Relaxed structures: I41/amd HfSiO4(100) on I41/amd ZrSiO4(100)

1 cell of HfSiO4(100) on 1 of ZrSiO4(100), with [001] along [001]; the film is strained by +0.7% and +0.5% in the plane and −0.1% along its normal. The learned potential PET-MAD placed the film on the substrate, for up to three pairs of terminations. DFT then relaxed up to 6 Å on each side of the interface, with the rest of the substrate held and the rest of the film rigid, and the same atoms of each slab alone.

The strained slab of I41/amd HfSiO4(100) alone (12 Hf, 48 O and 12 Si atoms), relaxed in r2SCAN+rVV10:
72
Lattice="5.9897 0 0 0 6.6055 0 0 0 32" pbc="T T F"
O 5.739 0.002 6.643
O 4.741 3.304 6.643
Si 4.521 0.001 7.692
O 3.374 1.19 7.689
O 1.116 2.115 7.689
Si 5.959 3.304 7.692
O 1.117 4.492 7.688
O 3.374 5.418 7.688
Hf 1.428 0.001 7.859
Hf 3.062 3.304 7.859
O 5.51 0.001 9.036
O 4.97 3.304 9.036
O 1.889 0.002 9.877
O 2.602 3.304 9.878
Si 2.99 0.002 11.087
Hf 5.971 0.002 11.083
O 4.062 1.223 11.088
O 0.428 2.083 11.089
Si 1.5 3.304 11.087
Hf 4.508 3.304 11.083
O 0.428 4.526 11.089
O 4.062 5.385 11.089
O 1.91 0.002 12.296
O 2.58 3.304 12.296
O 5.575 0.001 13.152
O 4.905 3.306 13.152
Hf 1.495 0.002 14.362
Si 4.488 0.002 14.362
O 3.404 1.212 14.362
O 1.086 2.094 14.362
Si 0.003 3.305 14.362
Hf 2.996 3.305 14.362
O 1.087 4.515 14.362
O 3.403 5.398 14.362
O 5.575 0.001 15.572
O 4.905 3.305 15.572
O 1.91 0.003 16.428
O 2.58 3.304 16.428
Hf 0.001 0.002 17.638
Si 2.998 0.002 17.638
O 4.082 1.212 17.639
O 0.408 2.095 17.639
Si 1.493 3.304 17.638
Hf 4.489 3.305 17.638
O 0.409 4.514 17.638
O 4.081 5.396 17.638
O 1.91 0.002 18.848
O 2.58 3.304 18.849
O 5.575 0.001 19.704
O 4.905 3.306 19.705
Hf 1.514 0.002 20.921
Si 4.494 0 20.913
O 3.423 1.22 20.907
O 1.067 2.084 20.909
Hf 2.976 3.305 20.921
Si 5.985 3.304 20.915
O 1.067 4.525 20.909
O 3.422 5.386 20.909
O 5.593 0.002 22.123
O 4.885 3.303 22.123
O 1.974 0.002 22.966
O 2.517 3.303 22.966
Hf 0.076 0.001 24.139
Hf 4.412 3.304 24.14
Si 2.965 0.001 24.312
O 4.108 1.192 24.319
O 0.379 2.112 24.318
Si 1.524 3.302 24.311
O 0.38 4.493 24.316
O 4.109 5.416 24.318
O 1.753 0 25.364
O 2.735 3.305 25.364
